Relaxed structures from a DFT study of Sn on Si's site next to interstitial H in SiO2 (P3221)

They can include metastable forms, forms that only their symmetry keeps from distorting, and reference structures, such as a clean host or a free molecule. Many lattices were held, and may come from another functional. Learned potentials proposed many of the starting structures, and made any amorphous part.

A supercell with the defect (1 H, 48 O, 23 Si and 1 Sn atoms, charge -1), relaxed in r2SCAN:
73
Lattice="0 -8.5203 -5.416 0 8.5203 -5.416 9.8384 0 -5.416" pbc="T T T"
O 7.669 0.702 -13.835
O 8.791 3.031 -13.234
O 6.182 -1.295 -13.127
Si 9.674 4.253 -12.674
Si 9.529 -4.188 -12.628
Si 7.004 -0.013 -12.581
O 8.615 -2.908 -12.204
O 8.704 5.297 -11.909
O 5.996 1.005 -11.847
O 3.221 -0.649 -11.516
O 8.15 -0.453 -11.523
O 5.72 3.609 -11.521
Si 8.701 -1.868 -10.969
Si 3.734 -2.001 -10.83
Si 6.043 2.213 -10.777
Si 8.631 6.465 -10.793
O 7.767 -5.959 -10.17
O 5.192 -1.787 -10.167
O 7.509 2.34 -10.137
O 7.752 -2.341 -9.759
O 2.726 -2.508 -9.673
O 4.947 1.885 -9.661
O 7.607 6.014 -9.627
O 2.301 2.422 -9.474
O 0.116 1.166 -9.402
H 0.979 1.656 -9.416
Si 6.317 -2.142 -9.07
Si 8.617 -6.63 -8.966
Si 1.273 -2.308 -9.002
Si 8.659 2.046 -9.042
Si 6.157 6.189 -8.952
Si 3.626 1.941 -8.739
O 0.771 -3.697 -8.351
O 8.429 0.601 -8.356
O 5.626 4.767 -8.403
O 4.19 -5.223 -8.291
O 6.056 -3.515 -8.289
O 3.387 0.448 -8.158
O 6.343 -0.941 -7.996
O 8.594 3.236 -7.957
O 1.361 -1.216 -7.814
O 3.932 2.945 -7.507
Si 4.96 -4.194 -7.332
Si 7.369 0.062 -7.268
Si 2.277 -0.091 -7.121
Si 4.807 4.226 -7.114
O 1.4 -7.36 -6.753
O 4.019 -3.005 -6.745
O 6.524 1.323 -6.743
O 1.342 1.104 -6.577
O 3.836 5.376 -6.552
O 0.936 3.69 -6.21
Sn 2.247 -5.578 -6.068
O 8.117 -0.689 -6.057
O 5.851 3.776 -5.966
O 0.404 -4.735 -5.907
O 3.1 -0.698 -5.868
Si 1.324 2.299 -5.489
Si 6.367 2.32 -5.484
Si 3.754 -2.098 -5.43
O 0.355 -1.707 -4.958
O 2.77 2.436 -4.81
O 5.141 -1.802 -4.675
O 0.247 6.691 -4.733
O 5.273 1.617 -4.528
O 2.697 -2.819 -4.432
O 0.245 1.963 -4.352
Si 1.303 -2.286 -3.773
Si 3.908 1.985 -3.766
O 0.598 -3.522 -3.04
O 3.481 0.692 -2.918
O 1.593 -1.124 -2.706
Si 2.372 0.046 -1.897

A supercell with the defect (1 H, 48 O, 23 Si and 1 Sn atoms, charge -1), relaxed in HSE06:
73
Lattice="0 -8.5203 -5.416 0 8.5203 -5.416 9.8384 0 -5.416" pbc="T T T"
O 7.673 0.722 -13.817
O 8.802 3.045 -13.24
O 6.192 -1.286 -13.135
Si 9.684 4.255 -12.667
Si 9.539 -4.188 -12.631
Si 7.013 -0.014 -12.576
O 8.624 -2.918 -12.196
O 8.713 5.284 -11.891
O 6.005 0.99 -11.829
O 3.228 -0.661 -11.528
O 8.157 -0.468 -11.528
O 5.72 3.591 -11.532
Si 8.695 -1.88 -10.965
Si 3.73 -2.006 -10.831
Si 6.043 2.206 -10.775
Si 8.628 6.46 -10.793
O 7.753 -5.95 -10.157
O 5.177 -1.792 -10.154
O 7.502 2.342 -10.129
O 7.732 -2.35 -9.769
O 2.71 -2.504 -9.686
O 4.943 1.887 -9.665
O 7.591 6.02 -9.639
O 2.303 2.405 -9.486
O 0.105 1.181 -9.41
H 0.969 1.66 -9.423
Si 6.308 -2.141 -9.067
Si 8.612 -6.616 -8.962
Si 1.269 -2.299 -9.004
Si 8.658 2.051 -9.045
Si 6.151 6.198 -8.954
Si 3.625 1.942 -8.744
O 8.432 0.613 -8.352
O 5.624 4.781 -8.4
O 4.19 -5.214 -8.3
O 0.775 -3.683 -8.347
O 6.048 -3.502 -8.271
O 3.396 0.458 -8.148
O 6.352 -0.93 -8.01
O 8.607 3.244 -7.969
O 1.369 -1.204 -7.826
O 3.929 2.956 -7.524
Si 4.955 -4.199 -7.327
Si 7.376 0.061 -7.272
Si 2.284 -0.089 -7.123
Si 4.808 4.227 -7.119
O 1.425 -7.356 -6.75
O 4.019 -3.016 -6.729
O 6.536 1.313 -6.729
O 1.351 1.099 -6.573
O 3.841 5.367 -6.543
O 0.943 3.679 -6.213
Sn 2.258 -5.579 -6.069
O 8.125 -0.704 -6.076
O 5.853 3.764 -5.982
O 0.418 -4.747 -5.924
O 3.097 -0.708 -5.875
Si 1.324 2.293 -5.489
Si 6.365 2.317 -5.484
Si 3.748 -2.101 -5.426
O 0.34 -1.714 -4.943
O 2.761 2.429 -4.8
O 5.126 -1.797 -4.665
O 0.232 6.697 -4.722
O 5.266 1.624 -4.534
O 2.686 -2.815 -4.432
O 0.235 1.96 -4.366
Si 1.302 -2.276 -3.767
Si 3.908 1.99 -3.765
O 0.607 -3.504 -3.017
O 3.495 0.7 -2.912
O 1.602 -1.106 -2.718
Si 2.386 0.05 -1.899

A supercell with the defect (1 H, 48 O, 23 Si and 1 Sn atoms, charge -1), relaxed in PBEsol:
73
Lattice="0 -8.5203 -5.416 0 8.5203 -5.416 9.8384 0 -5.416" pbc="T T T"
Si 8.644 1.866 -14.391
O 7.688 0.66 -13.866
O 8.778 3.006 -13.221
O 6.162 -1.304 -13.114
Si 9.659 4.246 -12.677
Si 9.531 -4.19 -12.623
Si 7.001 -0.014 -12.589
O 8.606 -2.898 -12.221
O 5.987 1.037 -11.89
O 8.673 5.3 -11.927
O 3.204 -0.627 -11.494
O 8.132 -0.441 -11.498
O 5.699 3.641 -11.501
Si 8.698 -1.869 -10.965
Si 3.738 -1.993 -10.834
Si 6.043 2.226 -10.786
Si 8.636 6.465 -10.796
O 7.805 -5.964 -10.191
O 5.211 -1.763 -10.191
O 7.521 2.36 -10.155
O 2.751 -2.525 -9.657
O 7.765 -2.367 -9.74
O 4.956 1.861 -9.66
O 7.627 6.005 -9.61
O 2.297 2.43 -9.458
O 0.159 1.151 -9.402
H 1.031 1.671 -9.41
Si 6.311 -2.16 -9.071
Si 1.281 -2.326 -9.006
Si 8.655 2.039 -9.039
Si 6.16 6.186 -8.955
Si 3.631 1.928 -8.732
O 0.773 -3.729 -8.37
O 8.41 0.578 -8.375
O 5.624 4.748 -8.424
O 4.117 -5.24 -8.26
O 6.016 -3.555 -8.325
O 3.386 0.421 -8.167
O 6.323 -0.976 -7.965
O 8.58 3.22 -7.933
O 1.343 -1.24 -7.8
O 3.942 2.923 -7.484
Si 4.918 -4.195 -7.329
Si 7.353 0.053 -7.264
Si 2.259 -0.095 -7.122
Si 4.812 4.225 -7.113
O 1.414 -7.3 -6.781
O 3.984 -2.978 -6.763
O 6.497 1.325 -6.753
O 1.308 1.109 -6.603
O 3.827 5.385 -6.569
O 0.928 3.707 -6.194
Sn 2.272 -5.533 -6.054
O 8.123 -0.669 -6.038
O 5.868 3.798 -5.954
O 0.415 -4.705 -5.884
O 3.083 -0.67 -5.842
Si 1.317 2.297 -5.495
Si 6.381 2.327 -5.482
Si 3.748 -2.081 -5.424
O 0.362 -1.688 -4.964
O 2.785 2.422 -4.843
O 0.272 6.685 -4.761
O 5.16 -1.789 -4.696
O 5.303 1.627 -4.495
O 2.708 -2.815 -4.404
O 0.257 1.945 -4.334
Si 1.295 -2.281 -3.763
Si 3.904 1.967 -3.768
O 0.587 -3.54 -3.055
O 3.49 0.644 -2.946
O 1.552 -1.124 -2.67
Si 2.364 0.06 -1.895

A supercell with the defect (1 H, 48 O, 23 Si and 1 Sn atoms, charge -1), relaxed in RPBE:
73
Lattice="0 -8.5203 -5.416 0 8.5203 -5.416 9.8384 0 -5.416" pbc="T T T"
Si 8.643 1.859 -14.397
O 7.706 0.624 -13.893
O 8.765 2.982 -13.2
O 6.152 -1.304 -13.11
Si 9.648 4.238 -12.675
Si 9.514 -4.186 -12.621
Si 7.006 -0.011 -12.597
O 8.588 -2.886 -12.223
O 8.655 5.316 -11.955
O 5.994 1.067 -11.923
O 3.186 -0.606 -11.463
O 8.137 -0.423 -11.49
O 5.694 3.669 -11.476
Si 8.7 -1.86 -10.958
Si 3.738 -1.986 -10.832
Si 6.065 2.238 -10.792
Si 8.645 6.474 -10.806
O 7.801 -5.949 -10.188
O 5.22 -1.748 -10.199
O 7.561 2.384 -10.193
O 7.775 -2.361 -9.721
O 2.77 -2.55 -9.645
O 5.004 1.837 -9.646
O 7.649 6.002 -9.605
O 2.326 2.435 -9.455
O 0.161 1.146 -9.427
H 1.019 1.662 -9.42
Si 6.309 -2.162 -9.065
Si 1.288 -2.334 -9.012
Si 8.662 2.033 -9.043
Si 6.172 6.188 -8.96
Si 3.659 1.918 -8.735
O 0.767 -3.737 -8.375
O 8.383 0.563 -8.397
O 5.633 4.744 -8.432
O 6.015 -3.576 -8.341
O 4.118 -5.264 -8.242
O 3.407 0.403 -8.175
O 6.299 -0.995 -7.932
O 8.566 3.213 -7.93
O 1.337 -1.238 -7.806
O 3.952 2.917 -7.478
Si 4.914 -4.194 -7.326
Si 7.339 0.055 -7.26
Si 2.264 -0.093 -7.128
Si 4.81 4.233 -7.115
O 1.363 -7.312 -6.79
O 3.972 -2.969 -6.774
O 6.482 1.336 -6.758
O 1.305 1.118 -6.617
O 3.814 5.402 -6.59
O 0.91 3.719 -6.166
Sn 2.262 -5.531 -6.066
O 8.133 -0.643 -6.028
O 0.391 -4.69 -5.87
O 5.858 3.816 -5.934
O 3.086 -0.654 -5.833
Si 1.319 2.296 -5.489
Si 6.371 2.333 -5.475
Si 3.757 -2.07 -5.423
O 0.373 -1.684 -4.96
O 2.795 2.436 -4.848
O 0.297 6.683 -4.789
O 5.186 -1.775 -4.716
O 5.304 1.604 -4.485
O 2.729 -2.808 -4.383
O 0.283 1.915 -4.309
Si 1.295 -2.299 -3.752
Si 3.897 1.948 -3.763
O 0.59 -3.584 -3.073
O 3.457 0.617 -2.956
O 1.514 -1.162 -2.623
Si 2.329 0.049 -1.882
